Relaxed crystal structures

Cr2RhPt5 (I4/mmm), relaxed in PBE:
{"group": "I4/mmm", "cell": {"a": 5.501, "c": 7.799}, "sites": [["Cr", "4c", 0, 0.5, 0], ["Rh", "2a", 0, 0, 0], ["Pt", "2b", 0, 0, 0.5], ["Pt", "8f", 0.25, 0.25, 0.25]]}
